Relaxed structures: GaSb/In0.625Al0.125Ga0.25As0.6875Sb0.3125 on GaSb(001)

Each layer is strained to the substrate's lattice, and an alloy is one quasirandom cell.

Bulk In0.625Al0.125Ga0.25As0.6875Sb0.3125, strained in its (001) plane (2 Al, 11 As, 4 Ga, 10 In and 5 Sb atoms), relaxed in r2SCAN+rVV10:
32
Lattice="8.6394 0 0 0 8.6394 0 0 0 12.0314" pbc="T T T"
In 0.018 0.042 0.821
In 0.028 4.275 0.835
In 4.285 4.356 0.934
In 4.299 8.598 0.914
As 6.517 4.205 2.348
As 6.519 0.119 2.352
As 2.108 4.32 2.443
As 2.111 8.636 2.45
Al 6.515 2.166 3.75
Ga 2.02 6.457 3.747
In 6.606 6.48 3.707
Ga 2.121 2.181 3.779
As 4.335 2.188 5
Sb 4.226 6.468 5.141
As 8.624 2.178 5.176
As 0.086 6.46 5.278
Al 0.032 0.016 6.512
In 4.273 0.149 6.637
Ga 8.608 4.299 6.623
In 4.392 4.189 6.713
As 6.621 4.326 8.123
Sb 6.593 8.621 8.125
Sb 2.057 4.233 8.247
Sb 2.026 0.087 8.251
In 6.613 2.242 9.726
Ga 2.009 2.163 9.827
In 6.515 6.389 9.808
In 2.149 6.477 9.91
Sb 4.233 2.172 11.234
As 0.075 2.171 11.302
As 4.354 6.461 11.381
As 8.622 6.466 11.41

A superlattice of the two layers (3 Al, 18 As, 30 Ga, 15 In and 30 Sb atoms), relaxed in r2SCAN:
96
Lattice="8.6394 0 0 0 8.6394 0 0 0 36.381" pbc="T T T"
Ga 0.028 0.034 0.681
Ga 4.31 4.194 0.744
Ga 0.03 4.284 0.673
Ga 4.313 0.123 0.751
Sb 6.504 0.025 2.23
Sb 6.505 4.293 2.222
Sb 2.153 0.043 2.266
Sb 2.152 4.275 2.263
Ga 2.164 6.478 3.746
Ga 6.484 6.477 3.738
Ga 2.137 2.16 3.832
Ga 6.508 2.161 3.789
Sb 4.332 2.16 5.31
Sb 0.002 6.478 5.289
Sb 4.325 6.478 5.286
Sb 8.632 2.16 5.357
Ga 4.324 4.324 6.837
Ga 4.324 8.634 6.836
Ga 8.637 4.334 6.854
Ga 8.637 8.624 6.853
Sb 2.163 4.324 8.376
Sb 6.477 4.326 8.381
Sb 2.163 8.634 8.376
Sb 6.477 8.633 8.381
Ga 2.159 2.16 9.911
Ga 6.479 2.16 9.912
Ga 2.159 6.479 9.915
Ga 6.478 6.479 9.916
Sb 4.319 2.161 11.446
Sb 4.32 6.478 11.439
Sb 8.636 6.479 11.448
Sb 8.638 2.161 11.451
Ga 4.321 4.327 12.976
Ga 8.634 4.323 12.99
Ga 4.319 8.632 12.971
Ga 8.635 8.636 12.986
Sb 2.166 4.337 14.506
Sb 6.467 4.327 14.524
Sb 2.167 8.624 14.502
Sb 6.466 8.632 14.514
Ga 2.179 2.159 16
Ga 6.448 2.154 16.043
Ga 2.162 6.483 16.071
Ga 6.465 6.485 16.074
Sb 0.014 2.154 17.481
Sb 4.29 2.154 17.574
Sb 4.311 6.487 17.623
Sb 8.635 6.488 17.585
In 0.023 0.054 19.292
In 0.005 4.268 19.267
In 4.278 0.024 19.38
In 4.288 4.298 19.357
As 6.511 0.126 20.814
As 6.507 4.205 20.806
As 2.104 0.017 20.926
As 2.101 4.302 20.872
Al 6.513 2.169 22.22
Ga 2.024 6.45 22.193
In 6.585 6.483 22.172
Ga 2.108 2.19 22.258
As 4.331 2.193 23.476
Sb 4.213 6.468 23.619
As 8.615 2.182 23.657
As 0.082 6.459 23.729
Al 0.03 0.013 24.984
In 4.267 0.153 25.119
Ga 8.603 4.307 25.1
In 4.392 4.19 25.196
As 6.622 4.329 26.611
Sb 6.596 8.619 26.607
Sb 2.016 0.086 26.737
Sb 2.05 4.236 26.732
In 6.624 2.243 28.216
Ga 2 2.167 28.317
In 6.522 6.389 28.302
In 2.144 6.476 28.406
Sb 4.233 2.176 29.715
As 0.077 2.177 29.814
As 4.357 6.455 29.868
As 8.623 6.461 29.928
In 0.018 0.044 31.372
In 0.039 4.273 31.407
In 4.308 8.598 31.421
In 4.285 4.352 31.46
As 6.502 0.121 32.896
As 6.502 4.196 32.904
As 2.138 4.321 33.017
As 2.14 8.635 32.971
Ga 2.162 2.15 34.333
Al 6.486 2.157 34.317
Ga 2.063 6.487 34.302
In 6.59 6.48 34.251
As 0.004 2.154 35.664
As 4.327 2.155 35.673
As 0.093 6.483 35.782
Sb 4.247 6.483 35.766
